Relaxed structures: amorphous SiO2/HfO2 with an oxide layer of 75% Te and 25% Nb

Each slab has the added oxide between SiO2 below and HfO2 above. Learned potentials melted, quenched and relaxed it. DFT then relaxed only its middle, for up to 12 steps.

A slab (Hf24Nb2O113Si24Te6), relaxed in r2SCAN:
169
Lattice="10.5 0 0 0 10.5 0 0 0 30" pbc="T T F"
O 6.755 5.609 5.274
O 3.919 6.022 5.264
O 9.316 6.219 5.282
O 10.026 8.776 5.281
O 8.464 3.611 5.449
O 1.366 6.71 5.447
O 8.96 0.891 5.663
Si 8.218 5.173 5.848
Si 10.4 7.28 5.848
Si 5.292 5.45 5.948
O 2.693 2.35 5.961
O 5.055 3.831 6.015
O 0.951 0.298 6.128
Si 9.948 10.167 6.131
Si 2.692 6.386 6.299
Si 8.991 2.382 6.367
Si 4.161 2.634 6.633
O 0.071 2.704 6.64
O 4.995 1.237 6.656
Si 1.38 1.749 6.727
O 3.12 7.67 7.193
O 5.401 6.365 7.315
O 5.299 9.043 7.267
O 2.547 5.173 7.392
O 8.339 5.241 7.467
O 10.437 7.407 7.479
O 9.418 9.768 7.629
O 8.08 2.36 7.721
Si 5.199 0.071 7.782
Si 4.609 7.704 7.85
O 3.86 3.095 8.155
O 1.715 1.569 8.29
O 6.625 0.3 8.489
Si 9.597 8.398 8.479
Si 3.162 4.442 8.719
O 8.208 7.57 8.748
O 3.906 0.121 8.76
Si 8.342 5.941 8.907
Si 7.575 1.48 8.971
Si 2.72 0.988 9.415
O 9.828 5.608 9.543
O 4.587 7.748 9.464
O 1.724 4.241 9.556
O 4.085 5.263 9.762
O 7.224 5.297 9.845
O 8.757 0.843 9.899
O 6.65 2.414 9.927
O 10.287 8.632 9.91
O 9.828 3.083 10.055
Si 0.245 4.418 10.185
O 1.81 10.493 10.287
O 3.329 2.066 10.485
Si 4.381 6.629 10.621
Si 9.389 1.858 11.013
Si 6.911 5.38 11.431
Si 6.574 2.484 11.541
O 5.747 6.5 11.523
Si 10.101 8.529 11.515
O 3.268 7.063 11.721
Si 1.372 0.273 11.818
O 0.173 1.382 11.845
O 0.251 4.617 11.81
O 8.545 8.93 11.856
O 8.104 2.102 12.043
O 6.265 4.004 11.968
O 5.346 1.578 12.127
Si 3.719 1.91 12.067
O 10.413 7.092 12.097
O 8.254 5.642 12.265
O 0.682 9.422 12.309
O 2.723 0.719 12.605
Si 9.848 5.697 12.61
O 3.421 3.242 12.894
Te 7.705 9.627 13.442
Te 3.717 7.169 13.677
O 2.738 5.623 14.088
O 10.05 5.633 14.195
O 9.248 10.223 14.235
O 2.603 8.436 14.299
O 7.417 8.073 14.402
Nb 2.824 3.732 14.691
O 1.121 3.523 15.021
O 3.319 1.841 15.232
O 0.96 0.24 15.341
Te 0.117 8.977 15.578
Te 9.643 4.697 15.815
O 3.97 4.321 16.157
Te 2.628 0.473 16.307
O 8.357 5.962 16.268
O 5.547 6.551 16.438
Hf 7.285 7.691 16.508
O 9.05 9.113 16.642
O 0.466 5.562 16.783
Te 8.113 1.044 16.864
O 6.205 9.315 16.964
O 6.874 2.487 17.236
O 1.175 8.975 17.209
O 9.647 1.92 17.357
Nb 4.437 5.522 17.52
O 1.985 1.607 17.634
O 2.764 6.041 17.863
O 7.404 7.621 18.544
O 7.617 0.403 18.631
O 4.827 3.938 18.819
O 9.877 4.027 18.831
Hf 0.723 5.693 18.804
O 4.937 0.528 18.923
O 9.918 7.326 18.857
O 4.76 7.513 18.86
Hf 6.021 2.222 19.025
Hf 0.624 2.289 19.041
Hf 6.068 9.103 18.951
O 10.399 0.318 19.206
Hf 0.688 8.905 19.194
O 1.817 4.108 19.45
O 2.492 9.469 19.838
O 1.691 7.138 19.91
O 2.277 1.91 20.339
O 7.523 2.357 20.284
Hf 8.507 7.328 20.323
Hf 8.788 0.364 20.429
O 7.489 5.594 20.375
Hf 3.559 7.534 20.412
Hf 3.603 0.457 20.474
Hf 3.488 3.811 20.456
Hf 8.716 4.082 20.492
O 7.495 9.224 20.517
O 4.808 2.245 20.893
O 10.014 2.216 20.872
O 4.222 5.65 20.9
O 10.051 5.667 20.901
O 9.988 9.088 20.921
O 4.787 9.189 20.927
O 3.563 0.424 22.563
O 8.813 0.43 22.561
O 3.567 3.925 22.564
O 8.816 3.931 22.562
O 3.568 7.43 22.566
O 8.82 7.423 22.564
O 0.838 0.424 22.757
O 6.087 0.426 22.76
O 0.842 3.925 22.759
O 6.091 3.926 22.758
O 0.846 7.424 22.757
O 6.094 7.423 22.759
Hf 4.973 2.176 23.047
Hf 10.224 2.175 23.044
Hf 4.977 5.675 23.048
Hf 10.226 5.676 23.048
Hf 4.974 9.174 23.048
Hf 10.226 9.173 23.044
Hf 2.309 0.423 24.146
Hf 7.558 0.425 24.145
Hf 2.309 3.922 24.147
Hf 7.561 3.925 24.147
Hf 2.312 7.424 24.149
Hf 7.563 7.424 24.148
O 3.6 2.174 24.516
O 8.851 2.178 24.513
O 3.604 5.672 24.517
O 8.854 5.675 24.519
O 3.604 9.176 24.521
O 8.853 9.177 24.512
O 1.16 2.172 24.573
O 6.41 2.177 24.574
O 1.163 5.675 24.577
O 6.414 5.674 24.576
O 1.161 9.173 24.573
O 6.412 9.174 24.574

A slab (Hf24Nb2O113Si24Te6), relaxed in r2SCAN:
169
Lattice="10.5 0 0 0 10.5 0 0 0 30" pbc="T T F"
O 10.09 9.16 5.245
O 9.346 1.275 5.329
O 10.116 6.56 5.314
O 9.196 4.045 5.46
O 2.081 8.043 5.554
Si 0.441 7.893 5.826
O 7.469 5.895 5.995
Si 9.2 10.285 6.021
Si 9.087 5.543 6.106
O 4.703 9.292 6.144
O 7.614 9.796 6.117
Si 9.341 2.633 6.25
O 5.853 1.203 6.311
O 4.55 5.86 6.301
Si 3.198 8.731 6.626
Si 6.062 10.117 6.656
O 5.995 3.833 6.772
Si 6.083 5.442 6.768
O 8.076 2.392 7.229
O 0.166 2.857 7.152
O 2.293 9.936 7.221
Si 6.465 2.39 7.254
O 10.027 10.475 7.426
Si 3.392 6.002 7.502
O 0.282 7.858 7.468
O 1.754 5.787 7.569
O 9.614 5.577 7.682
O 3.493 7.612 7.779
Si 1.002 10.329 8.12
O 6.267 6.156 8.211
Si 0.398 6.431 8.278
O 6.15 9.936 8.273
O 3.85 4.76 8.472
O 1.461 1.271 8.701
Si 0.568 2.601 8.694
O 6.029 2.026 8.772
Si 6.345 0.581 9.412
O 1.584 3.657 9.359
O 1.059 9.365 9.44
O 9.719 2.53 9.559
Si 2.983 4.341 9.817
O 0.139 6.422 9.832
O 7.908 0.485 9.858
Si 6.403 6.21 9.856
O 7.032 4.819 10.428
O 7.365 7.408 10.448
O 5.275 0.559 10.581
Si 8.83 1.615 10.55
O 2.455 5.641 10.62
O 3.513 9.183 10.576
O 4.974 6.45 10.66
Si 1.905 9.157 10.806
O 3.836 3.477 10.894
Si 1.089 6.312 11.133
O 7.846 2.534 11.386
O 9.889 0.839 11.496
Si 4.638 9.916 11.525
O 1.437 7.802 11.556
Si 7.328 3.992 11.795
O 6.007 9.123 11.921
O 1.455 10.186 11.934
Te 1.131 1.608 12.02
Si 7.084 7.926 11.986
Si 4.751 6.574 12.315
O 0.368 5.596 12.35
Si 4.341 3.704 12.453
O 10.41 3.017 12.617
O 5.958 3.623 12.584
O 3.873 0.166 12.701
O 8.43 4.675 12.778
O 6.319 6.725 12.802
O 8.45 8.306 12.783
O 4.022 5.243 12.87
O 3.908 7.804 12.934
Si 10.015 4.47 13.157
O 3.617 2.727 13.488
Te 9.401 9.756 13.65
O 1.421 1.236 13.857
O 7.873 0.106 14.267
Nb 3.326 0.944 14.401
Te 2.608 7.808 14.524
O 5.289 0.834 14.674
O 10.388 4.596 14.709
O 3.011 9.584 15.022
Te 6.822 1.71 15.18
O 10.113 8.954 15.179
O 3.931 6.958 15.574
O 3.005 1.695 16.145
O 1.581 7.561 16.402
O 5.596 2.817 16.452
Hf 0.149 4.265 16.639
O 2.247 4.657 16.573
O 8.111 7.793 16.565
O 6.975 0.616 16.692
O 10.058 2.213 16.747
O 8.478 4.512 16.656
Te 6.164 8.312 16.884
Hf 3.794 3.258 17.125
Hf 10.213 8.233 17.089
O 10.122 6.181 17.415
Hf 3.032 6.467 17.407
O 6.263 6.472 17.411
Nb 8.118 5.941 17.665
O 9.404 10.151 17.851
Te 0.187 1.132 18.14
O 4.34 7.979 18.117
O 4.209 4.951 18.25
Hf 6.232 1.522 18.333
O 7.586 2.86 18.416
O 6.415 9.357 18.539
O 0.824 3.597 18.579
O 0.967 8.841 18.584
O 4.522 2.471 18.861
O 8.642 7.76 18.972
O 2.05 6.342 19.275
O 8.141 5.238 19.478
O 9.627 1.242 19.741
Hf 8.374 9.809 19.782
O 7.144 0.931 20.042
Hf 5.025 8.204 20.029
Hf 8.274 2.86 20.228
Hf 4.804 4.455 20.152
Hf 1.154 4.673 20.229
O 5.402 6.356 20.214
Hf 1.272 7.989 20.252
O 10.456 6.368 20.674
Hf 8.545 6.802 20.721
O 2.985 3.976 20.808
O 3.159 8.588 20.779
O 6.491 3.584 20.869
O 10.009 3.678 20.904
O 6.938 8.568 20.856
O 9.876 8.848 20.875
O 1.33 5.049 22.496
O 4.846 5.045 22.498
O 8.334 5.051 22.499
O 1.335 10.301 22.499
O 4.846 10.296 22.503
O 8.346 10.3 22.501
O 1.335 2.525 22.69
O 4.838 2.519 22.688
O 8.336 2.524 22.692
O 1.341 7.775 22.686
O 4.843 7.772 22.691
O 8.342 7.773 22.696
Hf 3.087 3.639 22.977
Hf 6.587 3.642 22.982
Hf 10.084 3.643 22.98
Hf 3.091 8.891 22.983
Hf 6.594 8.891 22.985
Hf 10.091 8.895 22.983
Hf 1.336 1.058 24.081
Hf 4.839 1.058 24.082
Hf 8.338 1.058 24.082
Hf 1.337 6.308 24.076
Hf 4.84 6.305 24.079
Hf 8.34 6.305 24.083
O 3.088 5.016 24.442
O 3.088 10.266 24.45
O 3.087 2.207 24.507
O 6.584 2.209 24.511
O 10.086 2.209 24.509
O 6.589 5.016 24.455
O 10.085 5.017 24.452
O 3.088 7.455 24.508
O 6.588 7.457 24.513
O 10.094 7.458 24.509
O 6.595 10.267 24.454
O 10.091 10.267 24.456

A slab (Hf24Nb2O113Si24Te6), relaxed in r2SCAN:
169
Lattice="10.5 0 0 0 10.5 0 0 0 30" pbc="T T F"
O 8.869 8.301 5.289
O 10.175 5.834 5.41
O 0.759 0.532 5.547
O 6.502 7.397 5.536
O 6.655 10.052 5.539
O 0.396 3.266 5.592
O 6.299 2.237 5.676
O 8.28 4 5.691
O 0.887 8.255 5.851
Si 7.415 8.677 5.934
Si 10.03 7.358 5.977
Si 9.808 4.388 6.085
O 5.803 4.938 6.088
Si 6.811 3.659 6.282
Si 0.844 1.93 6.397
Si 6.358 0.833 6.52
Si 0.954 9.727 6.532
Si 6.037 6.415 6.732
O 2.39 1.992 6.96
O 4.859 0.7 7.237
O 2.43 9.941 7.2
O 7.738 0.859 7.419
O 4.779 7.23 7.374
O 9.678 7.114 7.54
O 10.222 1.77 7.597
O 7.6 8.695 7.576
O 10.159 9.803 7.554
Si 3.263 0.778 7.671
O 9.866 4.404 7.7
O 6.827 3.411 7.879
O 7.197 6.24 7.89
Si 9.21 0.554 8.066
Si 8.287 7.394 8.309
O 2.878 5.903 8.441
O 1.675 3.659 8.726
O 4.265 3.652 8.698
Si 3.914 7.117 8.717
Si 0.11 3.814 9.043
Si 5.866 3.519 9.181
Si 2.952 4.48 9.227
O 2.935 8.37 9.223
O 3.338 1.03 9.264
O 8.989 0.336 9.64
O 10.203 2.49 9.915
O 8.609 7.427 9.865
O 0.963 10.306 9.884
O 4.798 6.877 10.046
O 6.304 2.23 10.062
O 6.301 4.791 10.114
O 0.021 4.989 10.174
Si 10.32 0.899 10.373
Si 2.058 9.154 10.36
O 2.993 4.688 10.835
Si 3.181 1.079 10.881
Si 5.758 6.016 11.002
O 1.906 2.002 11.271
O 1.264 8.085 11.273
O 3.029 10.023 11.329
Si 6.002 1.394 11.415
Si 8.367 7.016 11.406
O 6.382 10.329 11.401
O 6.788 7.103 11.635
O 4.427 1.711 11.661
Si 10.217 4.922 11.75
O 8.692 5.471 11.842
O 10.205 0.95 11.987
O 9.315 7.971 12.314
O 5.08 5.424 12.363
Si 0.791 2.098 12.467
O 0.007 3.532 12.48
Te 3.192 5.601 12.622
O 0.561 6.036 12.606
Si 0.407 7.68 12.581
O 6.84 1.756 12.825
Te 7.226 10.384 13.323
O 2.977 4.042 13.537
O 1.415 1.763 13.852
O 0.984 8.31 13.923
O 5.54 9.741 13.949
O 3.841 6.712 14.587
Hf 2.669 2.676 15.117
Te 8.219 3.956 15.087
Te 5.741 6.946 15.06
O 7.514 0.422 15.205
O 4.307 1.603 15.233
O 7.787 5.8 15.395
O 3.109 9.6 15.746
Nb 4.709 10.311 15.676
Te 0.861 8.757 15.844
O 9.756 7.795 16.086
O 7.048 3.024 16.172
O 1.418 1.679 16.32
O 2.664 4.211 16.344
O 5.332 5.604 16.275
O 9.534 4.254 16.371
O 5.553 8.307 16.418
O 1.822 7.323 16.503
Hf 3.312 5.967 16.646
Hf 7.53 1.16 17.053
Hf 8.97 6.266 17.168
O 5.524 0.204 17.365
O 9.359 1.728 17.62
Nb 1.075 1.393 18.073
O 10.471 5.588 18.274
O 7.718 7.474 18.257
O 0.524 10.015 18.362
O 7.874 4.996 18.517
O 3.882 6.041 18.514
O 7.696 10.197 18.481
O 2.839 1.091 18.558
Hf 6.15 8.821 18.619
O 7.049 2.379 18.789
O 0.763 3.017 18.941
Hf 9.286 3.464 18.87
Te 5.535 3.588 19.057
O 4.162 8.889 19.209
Hf 3.946 0.315 20.037
O 1.838 7.543 19.972
O 4.742 2.267 20.06
Hf 7.786 6.336 20.096
O 5.969 7.353 20.131
Hf 0.476 9.07 20.096
Hf 7.843 0.793 20.241
Hf 0.656 5.856 20.153
Hf 3.804 6.927 20.221
O 9.667 7.422 20.183
O 9.026 2.304 20.388
O 6.082 4.676 20.513
O 5.963 10.229 20.475
O 9.358 4.874 20.63
O 2.463 5.159 20.669
O 9.305 10.034 20.701
O 2.219 10.059 20.712
O 4.089 0.847 22.287
O 0.585 0.852 22.288
O 7.593 0.851 22.291
O 0.589 6.102 22.3
O 4.091 6.097 22.296
O 7.596 6.099 22.295
O 0.592 3.575 22.495
O 4.089 3.571 22.485
O 7.594 3.573 22.49
O 0.593 8.822 22.487
O 4.094 8.82 22.481
O 7.597 8.822 22.485
Hf 2.342 4.689 22.783
Hf 5.841 4.688 22.776
Hf 9.343 4.691 22.784
Hf 2.344 9.937 22.767
Hf 5.845 9.938 22.77
Hf 9.344 9.941 22.773
Hf 0.591 2.099 23.878
Hf 4.09 2.099 23.873
Hf 7.591 2.102 23.877
Hf 0.594 7.356 23.882
Hf 4.095 7.353 23.877
Hf 7.596 7.354 23.878
O 2.339 0.806 24.238
O 5.841 0.806 24.243
O 9.341 0.809 24.248
O 5.846 6.058 24.248
O 2.343 3.248 24.31
O 5.838 3.248 24.3
O 9.341 3.25 24.31
O 2.344 6.06 24.254
O 9.343 6.061 24.258
O 2.346 8.503 24.301
O 5.845 8.5 24.299
O 9.345 8.505 24.305

A slab (Hf24Nb2O113Si24Te6), relaxed in r2SCAN:
169
Lattice="10.5 0 0 0 10.5 0 0 0 30" pbc="T T F"
O 4.819 0.511 5.361
O 2.461 5.691 5.524
O 5.513 8.206 5.513
O 1.726 8.403 5.628
O 7.354 10.024 5.629
O 10.147 10.12 5.601
O 2.208 0.648 5.689
O 3.628 3.132 5.715
O 5.112 5.533 5.701
O 7.657 6.452 5.666
O 10.402 6.494 5.895
Si 3.611 1.467 6.037
Si 5.764 9.775 5.956
Si 3.704 4.766 6.127
Si 6.106 6.777 6.105
Si 1.202 9.896 6.107
Si 1.471 6.856 6.162
Si 8.765 9.824 6.445
Si 8.962 6.721 6.637
O 8.879 8.307 7.042
O 8.666 0.412 7.635
O 3.866 1.414 7.638
O 5.441 9.821 7.563
O 3.632 4.993 7.748
O 6.324 6.992 7.71
O 1.096 9.805 7.712
O 8.414 3.063 7.783
O 1.766 6.825 7.771
O 8.94 5.704 7.916
Si 7.987 1.631 8.432
Si 5.03 0.634 8.455
O 6.371 1.542 8.505
Si 3.048 6.274 8.593
Si 8.961 4.293 8.713
O 4.09 7.516 8.791
O 0.04 3.918 9.073
Si 5.636 7.216 9.126
O 0.579 1.368 9.169
Si 0.988 10.294 9.223
O 2.557 3.094 9.735
Si 0.955 2.806 9.809
O 5.684 5.749 9.773
O 10.446 9.198 9.782
O 4.706 0.164 9.938
O 8.358 1.494 10.027
O 7.891 4.33 9.98
O 2.57 5.916 10.112
O 6.329 8.305 10.085
O 2.236 10.233 10.237
O 5.286 3.341 10.5
Si 6.386 4.571 10.588
Si 3.706 3.111 10.926
Si 3.547 0.168 11.061
O 8.645 8.157 11.315
Si 10.037 8.982 11.326
O 0.486 2.86 11.366
Si 8.305 0.838 11.492
Si 7.107 8.613 11.471
O 3.507 1.679 11.64
Si 2.92 5.811 11.709
O 7.112 10.25 11.739
O 9.687 0.032 11.769
O 3.314 4.247 11.984
O 4.285 6.645 12.024
O 6.499 5.12 12.125
O 0.61 8.481 12.341
O 3.79 9.715 12.313
O 8.574 2.01 12.639
O 6.505 7.738 12.696
O 1.808 6.158 12.775
Si 5.644 6.346 12.839
Te 0.026 2.077 13.021
O 10.487 3.716 13.847
Si 3.551 9.696 13.937
O 9.779 6.313 13.998
Hf 0.97 7.489 14.05
O 5.37 5.935 14.374
O 2.674 8.449 14.363
O 2.998 0.602 14.474
Te 8.791 4.901 14.531
O 5.088 9.411 14.489
O 10.18 8.986 14.94
O 3.55 3.093 15.038
Te 2.795 4.765 15.364
O 0.017 1.471 15.577
O 7.666 6.136 15.581
Te 6.465 9.225 15.697
Hf 2.321 1.668 16.029
O 1.179 6.803 16.081
O 9.496 4.298 16.251
Nb 5.973 5.683 16.299
Nb 10.384 9.982 16.417
Te 8.838 2.182 16.529
O 1.669 3.723 16.566
O 4.024 5.475 16.611
O 1.641 10.342 16.631
O 6.287 3.922 16.714
O 5.937 0.138 16.762
O 5.813 7.814 16.831
O 8.633 0.303 16.907
O 3.246 1.643 17.759
Hf 1.107 7.395 17.938
O 10.087 2.392 17.969
Hf 0.258 4.414 17.968
O 10.225 8.944 18.029
O 9.738 6.089 18.229
O 2.666 8.494 18.232
O 6.602 5.819 18.285
O 7.665 2.243 18.409
O 1.807 5.587 18.544
Hf 6.559 0.389 18.719
O 7.671 9.148 18.683
Hf 6.255 3.815 18.855
Hf 6.219 7.701 19.01
O 4.457 4.313 19.345
O 5.214 9.555 19.317
O 5.299 1.884 19.422
Te 3.344 2.091 19.634
O 9.995 4.059 19.872
O 4.611 7.164 19.97
Hf 3.395 8.928 19.983
Hf 9.205 9.325 20.041
O 10.179 0.558 20.079
Hf 9.083 2.186 20.07
Hf 3.139 5.609 20.096
Hf 9.039 5.926 20.145
O 2.725 0.37 20.323
O 10.088 7.567 20.329
O 7.475 4.019 20.442
O 7.647 0.543 20.483
O 7.486 7.28 20.508
O 2.168 7.423 20.598
O 2.116 4.035 20.653
O 3.474 2.201 22.176
O 8.726 2.202 22.194
O 3.469 5.7 22.175
O 8.721 5.705 22.193
O 3.475 9.214 22.177
O 8.73 9.211 22.194
O 0.944 2.202 22.381
O 6.2 2.204 22.386
O 0.941 5.701 22.377
O 6.196 5.705 22.38
O 0.947 9.203 22.382
O 6.201 9.207 22.385
Hf 2.061 0.454 22.663
Hf 7.316 0.455 22.68
Hf 2.057 3.952 22.66
Hf 7.311 3.954 22.676
Hf 2.056 7.452 22.659
Hf 7.311 7.455 22.677
Hf 4.721 2.203 23.767
Hf 9.978 2.199 23.777
Hf 4.72 5.703 23.764
Hf 9.975 5.7 23.776
Hf 4.723 9.207 23.765
Hf 9.98 9.202 23.777
O 3.43 0.458 24.138
O 3.426 3.955 24.133
O 3.427 7.456 24.128
O 0.627 0.451 24.197
O 5.87 0.454 24.199
O 8.684 0.454 24.156
O 0.623 3.95 24.195
O 5.866 3.956 24.194
O 8.68 3.953 24.15
O 0.623 7.448 24.192
O 5.866 7.454 24.196
O 8.681 7.454 24.15

A slab (Hf24Nb2O113Si24Te6), relaxed in r2SCAN:
169
Lattice="10.5 0 0 0 10.5 0 0 0 30" pbc="T T F"
O 3.666 2.724 5.33
O 3.032 5.545 5.253
O 1.016 7.548 5.287
O 10.329 9.98 5.478
O 8.821 7.913 5.554
O 4.324 0.111 5.714
O 6.169 8.656 5.678
O 1.853 0.997 5.861
O 6.963 6.157 5.918
Si 2.386 6.914 5.935
O 3.54 8.05 5.915
O 9.912 2.078 5.974
Si 3.625 4.202 6.019
Si 10.304 8.427 5.956
Si 3.38 1.358 6.181
Si 7.364 7.682 6.221
Si 0.332 0.782 6.296
Si 4.714 9.126 6.259
O 7.902 3.769 6.406
O 5.187 4.408 6.387
O 10.488 4.592 6.698
Si 9.413 3.357 6.842
Si 6.7 4.818 6.764
O 2.556 3.998 7.243
O 1.871 6.428 7.418
O 10.494 8.426 7.586
Si 1.29 4.928 7.654
O 3.558 1.579 7.788
O 7.48 7.823 7.821
O 0.295 0.471 7.9
O 4.841 9.188 7.86
O 9.469 2.91 8.402
O 6.757 5.049 8.375
Si 10.331 9.633 8.676
O 4.723 3.605 9.002
O 8.767 9.818 9.01
O 0.943 4.356 9.114
Si 4.104 2.116 9.16
Si 7.753 8.578 9.205
Si 5.012 9.743 9.416
O 5.074 0.871 9.597
Si 5.892 4.547 9.629
Si 10.218 3.448 9.77
O 6.432 9.161 9.866
O 0.666 9.24 9.99
O 2.833 2.233 10.144
O 8.42 7.589 10.311
O 6.657 3.467 10.604
O 5.455 5.733 10.601
O 4.01 9.163 10.574
O 10.368 2.148 10.748
O 9.862 4.662 10.881
O 1.154 6.806 10.998
Si 0.901 8.383 11.338
Si 2.716 2.976 11.56
O 1.96 4.398 11.568
Si 0.677 5.369 11.575
Si 8.572 7.865 11.899
O 4.227 3.301 12.036
Si 5.859 3.341 12.002
O 2.027 9.148 12.19
Si 3.65 9.296 12.177
O 10.072 8.31 12.278
O 7.648 9.096 12.416
O 1.847 1.968 12.504
O 6.274 1.945 12.631
Te 6.079 6.387 12.613
O 4.228 0.231 12.717
O 8.028 6.539 12.667
Te 10.427 2.147 12.839
O 9.125 0.671 12.888
O 6.315 4.534 13.003
O 0.231 5.487 13.172
O 4.185 8.216 13.245
Si 5.311 1.055 13.586
Si 8.057 10.153 13.569
O 6.593 0.182 14.139
O 2.456 6.572 14.389
O 0.572 1.332 14.484
O 5.806 6.495 14.538
O 1.928 3.79 14.746
O 4.634 1.841 14.811
Te 1.087 5.453 14.864
O 8.393 9.42 15.009
Hf 4.201 7.439 15.161
Nb 1.856 1.937 15.784
O 5.185 9.152 15.779
Te 4.954 3.644 15.918
O 2.621 0.242 16.144
Te 6.894 9.782 16.28
O 4.094 5.639 16.478
O 3.495 2.915 16.912
O 0.638 2.274 16.976
O 3.089 7.973 17.007
O 6.364 3.178 17.057
O 7.226 8.22 17.201
Hf 3.143 9.849 17.804
Hf 3.346 6.364 18.178
O 2.471 1.09 18.747
O 2.239 4.569 18.781
O 1.172 6.822 18.806
O 5.247 6.903 18.842
O 5.032 9.664 18.767
O 8.565 1.788 18.856
O 1.417 9.357 18.921
O 5.112 1.775 19.026
O 8.574 4.247 18.999
Te 10.103 2.939 19.146
O 5.021 4.303 19.091
O 8.747 7.028 19.076
O 8.817 9.462 19.072
Hf 6.737 2.97 19.187
Hf 6.829 8.139 19.209
Hf 3.442 2.893 19.303
Nb 10.374 8.099 19.504
O 3.316 6.602 20.343
Hf 1.795 0.213 20.534
Hf 5.066 0.323 20.512
Hf 8.598 0.325 20.486
O 10.454 1.461 20.451
Hf 1.639 5.536 20.521
Hf 8.589 5.607 20.545
Hf 5.142 5.635 20.573
O 6.902 1.457 20.661
O 10.361 4.156 20.847
O 6.888 6.734 20.756
O 3.373 1.571 20.933
O 6.871 4.194 20.931
O 10.39 6.775 20.949
O 6.834 9.436 20.867
O 3.294 4.166 21.043
O 10.446 9.412 21.01
O 3.379 9.518 20.987
O 1.62 0.072 22.645
O 5.127 0.074 22.64
O 8.63 0.068 22.649
O 1.616 5.319 22.646
O 5.125 5.319 22.642
O 8.622 5.318 22.645
O 1.62 2.795 22.834
O 5.123 2.797 22.835
O 8.621 2.79 22.834
O 1.625 8.047 22.837
O 5.128 8.049 22.825
O 8.63 8.044 22.837
Hf 3.371 3.915 23.127
Hf 6.874 3.915 23.129
Hf 10.37 3.914 23.127
Hf 3.377 9.166 23.123
Hf 6.881 9.166 23.124
Hf 10.377 9.167 23.134
Hf 1.623 1.33 24.226
Hf 5.125 1.332 24.224
Hf 8.623 1.33 24.23
Hf 1.621 6.581 24.226
Hf 5.124 6.584 24.219
Hf 8.623 6.579 24.227
O 3.379 0.042 24.591
O 6.875 0.043 24.593
O 10.378 0.041 24.606
O 3.372 5.294 24.591
O 6.875 5.293 24.598
O 10.371 5.29 24.598
O 3.378 7.733 24.648
O 6.872 7.734 24.649
O 3.372 2.483 24.654
O 6.872 2.484 24.659
O 10.371 2.482 24.655
O 10.374 7.732 24.662
